Relaxed crystal structures

In31MoO32 (P4mm), relaxed in r2SCAN:
{"group": "P4mm", "cell": {"a": 11.08, "c": 9.481}, "sites": [["Mo", "1a", 0, 0, 0.1735], ["In", "1a", 0, 0, 0.8758], ["In", "1b", 0.5, 0.5, 0.1454], ["In", "1b", 0.5, 0.5, 0.8536], ["In", "2c", 0.5, 0, 0.1448], ["In", "2c", 0.5, 0, 0.8528], ["In", "4d", 0.2508, 0.2508, 0.1444], ["In", "4d", 0.2498, 0.2498, 0.854], ["In", "4e", 0.2535, 0, 0.3557], ["In", "4e", 0.2466, 0, 0.6491], ["In", "4f", 0.2505, 0.5, 0.3546], ["In", "4f", 0.2498, 0.5, 0.6461], ["O", "4d", 0.1246, 0.1246, 0.2472], ["O", "4d", 0.3752, 0.3752, 0.2502], ["O", "8g", 0.375, 0.1252, 0.25], ["O", "4d", 0.1245, 0.1245, 0.7542], ["O", "4d", 0.375, 0.375, 0.7496], ["O", "8g", 0.3748, 0.1249, 0.7495]]}

In31TcO32 (P4mm), relaxed in r2SCAN:
{"group": "P4mm", "cell": {"a": 11.083, "c": 9.502}, "sites": [["Tc", "1a", 0, 0, 0.1946], ["In", "1a", 0, 0, 0.8784], ["In", "1b", 0.5, 0.5, 0.1453], ["In", "1b", 0.5, 0.5, 0.8534], ["In", "2c", 0.5, 0, 0.1445], ["In", "2c", 0.5, 0, 0.853], ["In", "4d", 0.2511, 0.2511, 0.1442], ["In", "4d", 0.2498, 0.2498, 0.8538], ["In", "4e", 0.2556, 0, 0.3579], ["In", "4e", 0.2466, 0, 0.6504], ["In", "4f", 0.2507, 0.5, 0.3548], ["In", "4f", 0.2497, 0.5, 0.6464], ["O", "4d", 0.1249, 0.1249, 0.2497], ["O", "4d", 0.3752, 0.3752, 0.2502], ["O", "8g", 0.375, 0.1254, 0.2499], ["O", "4d", 0.1251, 0.1251, 0.7538], ["O", "4d", 0.375, 0.375, 0.7497], ["O", "8g", 0.3751, 0.125, 0.75]]}

In31MoO32 (P4mm), relaxed in r2SCANh:
{"group": "P4mm", "cell": {"a": 11.041, "c": 9.452}, "sites": [["Mo", "1a", 0, 0, 0.1739], ["In", "1a", 0, 0, 0.8751], ["In", "1b", 0.5, 0.5, 0.1455], ["In", "1b", 0.5, 0.5, 0.8535], ["In", "2c", 0.5, 0, 0.1448], ["In", "2c", 0.5, 0, 0.8528], ["In", "4d", 0.2508, 0.2508, 0.1446], ["In", "4d", 0.2499, 0.2499, 0.8539], ["In", "4e", 0.2536, 0, 0.3557], ["In", "4e", 0.2467, 0, 0.6492], ["In", "4f", 0.2505, 0.5, 0.3545], ["In", "4f", 0.2498, 0.5, 0.6461], ["O", "4d", 0.125, 0.125, 0.2476], ["O", "4d", 0.3752, 0.3752, 0.2502], ["O", "8g", 0.3751, 0.1252, 0.25], ["O", "4d", 0.1246, 0.1246, 0.7542], ["O", "4d", 0.375, 0.375, 0.7496], ["O", "8g", 0.3748, 0.125, 0.7495]]}

In30SnMoO32 (P4mm), relaxed in r2SCAN:
{"group": "P4mm", "cell": {"a": 11.077, "c": 9.517}, "sites": [["Mo", "1a", 0, 0, 0.1693], ["Sn", "1a", 0, 0, 0.8663], ["In", "1b", 0.5, 0.5, 0.1459], ["In", "1b", 0.5, 0.5, 0.8544], ["In", "2c", 0.5, 0, 0.145], ["In", "2c", 0.5, 0, 0.8529], ["In", "4d", 0.2508, 0.2508, 0.1451], ["In", "4d", 0.25, 0.25, 0.8547], ["In", "4e", 0.2525, 0, 0.354], ["In", "4e", 0.2489, 0, 0.6469], ["In", "4f", 0.2503, 0.5, 0.3544], ["In", "4f", 0.2505, 0.5, 0.6459], ["O", "4d", 0.1249, 0.1249, 0.2473], ["O", "4d", 0.3752, 0.3752, 0.2503], ["O", "8g", 0.3752, 0.1252, 0.2498], ["O", "4d", 0.1218, 0.1218, 0.7549], ["O", "4d", 0.375, 0.375, 0.7503], ["O", "8g", 0.3741, 0.1252, 0.7491]]}

ZnIn30MoO32 (P4mm), relaxed in r2SCAN:
{"group": "P4mm", "cell": {"a": 11.078, "c": 9.44}, "sites": [["Mo", "1a", 0, 0, 0.184], ["Zn", "1a", 0, 0, 0.8768], ["In", "1b", 0.5, 0.5, 0.1454], ["In", "1b", 0.5, 0.5, 0.8534], ["In", "2c", 0.5, 0, 0.1452], ["In", "2c", 0.5, 0, 0.8518], ["In", "4d", 0.2523, 0.2523, 0.1428], ["In", "4d", 0.2495, 0.2495, 0.8539], ["In", "4e", 0.2542, 0, 0.3582], ["In", "4e", 0.2415, 0, 0.6549], ["In", "4f", 0.2507, 0.5, 0.3559], ["In", "4f", 0.2496, 0.5, 0.6468], ["O", "4d", 0.1237, 0.1237, 0.2383], ["O", "4d", 0.3754, 0.3754, 0.2512], ["O", "8g", 0.3742, 0.1252, 0.2514], ["O", "4d", 0.1236, 0.1236, 0.762], ["O", "4d", 0.3751, 0.3751, 0.7496], ["O", "8g", 0.3746, 0.1247, 0.7489]]}

MgIn30MoO32 (P4mm), relaxed in r2SCAN:
{"group": "P4mm", "cell": {"a": 11.079, "c": 9.483}, "sites": [["Mo", "1a", 0, 0, 0.2049], ["Mg", "1a", 0, 0, 0.8354], ["In", "1b", 0.5, 0.5, 0.1451], ["In", "1b", 0.5, 0.5, 0.8532], ["In", "2c", 0.5, 0, 0.1449], ["In", "2c", 0.5, 0, 0.853], ["In", "4d", 0.2516, 0.2516, 0.1429], ["In", "4d", 0.2492, 0.2492, 0.8535], ["In", "4e", 0.2556, 0, 0.3585], ["In", "4e", 0.246, 0, 0.6515], ["In", "4f", 0.2507, 0.5, 0.3549], ["In", "4f", 0.2499, 0.5, 0.6463], ["O", "4d", 0.1259, 0.1259, 0.2445], ["O", "4d", 0.3753, 0.3753, 0.2504], ["O", "8g", 0.3748, 0.1252, 0.2503], ["O", "4d", 0.1236, 0.1236, 0.7566], ["O", "4d", 0.3749, 0.3749, 0.7493], ["O", "8g", 0.375, 0.1249, 0.7497]]}

TlIn30TcO32 (P4mm), relaxed in r2SCAN:
{"group": "P4mm", "cell": {"a": 11.101, "c": 9.509}, "sites": [["Tc", "1a", 0, 0, 0.2115], ["Tl", "1a", 0, 0, 0.8971], ["In", "1b", 0.5, 0.5, 0.1447], ["In", "1b", 0.5, 0.5, 0.8524], ["In", "2c", 0.5, 0, 0.144], ["In", "2c", 0.5, 0, 0.8535], ["In", "4d", 0.2508, 0.2508, 0.1446], ["In", "4d", 0.2502, 0.2502, 0.8528], ["In", "4e", 0.2588, 0, 0.3605], ["In", "4e", 0.2468, 0, 0.6515], ["In", "4f", 0.251, 0.5, 0.3545], ["In", "4f", 0.249, 0.5, 0.6467], ["O", "4d", 0.1255, 0.1255, 0.2547], ["O", "4d", 0.3752, 0.3752, 0.2497], ["O", "8g", 0.3752, 0.1254, 0.2496], ["O", "4d", 0.1287, 0.1287, 0.7486], ["O", "4d", 0.3751, 0.3751, 0.7491], ["O", "8g", 0.3761, 0.1249, 0.7512]]}

In31TcO31N (Cm), relaxed in r2SCAN:
{"group": "Cm", "cell": {"a": 15.687, "b": 15.684, "c": 9.45, "beta": 90.21}, "sites": [["Tc", "2a", 0.0006, 0, 0.1792], ["In", "2a", 0.2485, 0, 0.1446], ["In", "2a", 0.4996, 0, 0.1454], ["In", "2a", 0.7475, 0, 0.1462], ["In", "4b", -0.0013, 0.2513, 0.1436], ["In", "4b", 0.249, 0.2487, 0.1459], ["In", "2a", 0.0012, 0, 0.8761], ["In", "2a", 0.2518, 0, 0.8545], ["In", "2a", 0.5005, 0, 0.8532], ["In", "2a", 0.7494, 0, 0.8554], ["In", "4b", 0.0004, 0.2508, 0.8541], ["In", "4b", 0.2503, 0.2493, 0.8528], ["In", "4b", 0.1255, 0.1227, 0.3524], ["In", "4b", 0.3755, 0.1243, 0.3543], ["In", "4b", 0.624, 0.1261, 0.3545], ["In", "4b", 0.8719, 0.1265, 0.3554], ["In", "4b", 0.1229, 0.123, 0.6487], ["In", "4b", 0.3751, 0.125, 0.6452], ["In", "4b", 0.6253, 0.1254, 0.646], ["In", "4b", 0.8768, 0.123, 0.6509], ["N", "2a", 0.1186, 0, 0.2362], ["O", "2a", 0.3751, 0, 0.2493], ["O", "2a", 0.6244, 0, 0.2524], ["O", "2a", 0.8732, 0, 0.249], ["O", "4b", 0.1229, 0.2478, 0.2504], ["O", "4b", 0.3752, 0.2499, 0.2511], ["O", "4b", -0.0053, 0.1232, 0.2379], ["O", "4b", 0.2513, 0.1255, 0.2519], ["O", "4b", 0.5, 0.1248, 0.2495], ["O", "4b", 0.7483, 0.1261, 0.2501], ["O", "2a", 0.124, 0, 0.7591], ["O", "2a", 0.3759, 0, 0.7482], ["O", "2a", 0.6252, 0, 0.7488], ["O", "2a", 0.8762, 0, 0.7603], ["O", "4b", 0.1248, 0.2496, 0.7496], ["O", "4b", 0.3754, 0.2502, 0.7492], ["O", "4b", 0.0001, 0.1236, 0.7598], ["O", "4b", 0.2501, 0.1247, 0.7479], ["O", "4b", 0.5004, 0.1249, 0.7491], ["O", "4b", 0.7504, 0.1249, 0.7504]]}
